Relaxed point defects in MgB2 (P6/mmm)

Each is one defect in a periodic cell, named by the atoms that it adds and removes. Nearby atoms may have rearranged, and its site needn't be the most stable one. Unless it was free, the lattice is the bulk crystal's, which may come from another functional.

Ni in place of one Mg atom (B48Mg23Ni, net moment 0.7 μB), relaxed in r2SCAN:
72
Lattice="6.1355 0 -7.0274 -3.0677 5.3135 -7.0274 3.0677 5.3135 7.0274" pbc="T T T"
Mg 3.071 5.315 -10.546
B 3.074 3.54 -8.79
B 1.532 4.429 -8.79
B 4.608 4.425 -8.79
B 1.533 6.201 -8.79
B 4.608 6.206 -8.79
B 3.073 7.091 -8.79
Mg 4.613 2.645 -7.027
Mg 1.537 2.659 -7.026
Mg -0.012 5.315 -7.027
Mg 3.071 5.315 -7.029
Mg 4.613 7.986 -7.027
B 4.627 0.874 -5.294
B 6.139 1.748 -5.293
B 3.071 1.773 -5.293
B 0.003 3.544 -5.292
B 3.074 3.54 -5.271
B 6.14 3.544 -5.292
B -1.553 4.442 -5.293
B 1.532 4.429 -5.271
B 4.608 4.426 -5.271
B -1.552 6.189 -5.293
B 1.533 6.202 -5.271
B 4.608 6.205 -5.271
B 0.003 7.087 -5.292
B 3.073 7.091 -5.271
B 6.139 7.087 -5.292
B 3.072 8.858 -5.292
B 6.14 8.883 -5.293
B 4.626 9.756 -5.293
Mg 3.071 0.002 -3.512
Mg -1.53 2.659 -3.512
Mg 1.538 2.66 -3.511
Mg 4.604 2.66 -3.514
Mg 0.005 5.315 -3.514
Mg 3.071 5.315 -3.513
Mg 6.137 5.315 -3.511
Mg 1.538 7.971 -3.511
Mg 4.604 7.971 -3.514
B 3.069 3.54 -1.754
B 1.534 4.426 -1.754
B 4.61 4.429 -1.754
B 1.535 6.205 -1.754
B 4.61 6.202 -1.754
B 3.069 7.091 -1.754
B 1.516 0.875 -1.732
B 0.003 1.747 -1.732
B 3.071 1.772 -1.733
B 0.003 3.544 -1.732
B 6.14 3.545 -1.733
B 7.695 4.442 -1.732
B 7.695 6.189 -1.732
B 0.003 7.087 -1.732
B 6.139 7.086 -1.733
B 0.003 8.884 -1.732
B 3.071 8.859 -1.733
B 1.515 9.756 -1.732
Ni 0.003 0.002 0.001
Mg 1.53 2.645 0.002
Mg 4.605 2.659 0.001
Mg 0.003 5.315 0.001
Mg 3.071 5.316 0.004
Mg 6.154 5.315 0.002
Mg 1.53 7.986 0.002
B 3.069 3.54 1.765
B 1.534 4.425 1.765
B 4.61 4.43 1.765
B 1.535 6.206 1.765
B 4.611 6.201 1.765
B 3.068 7.091 1.765
Mg 1.537 2.659 3.515
Mg 3.071 5.315 3.521
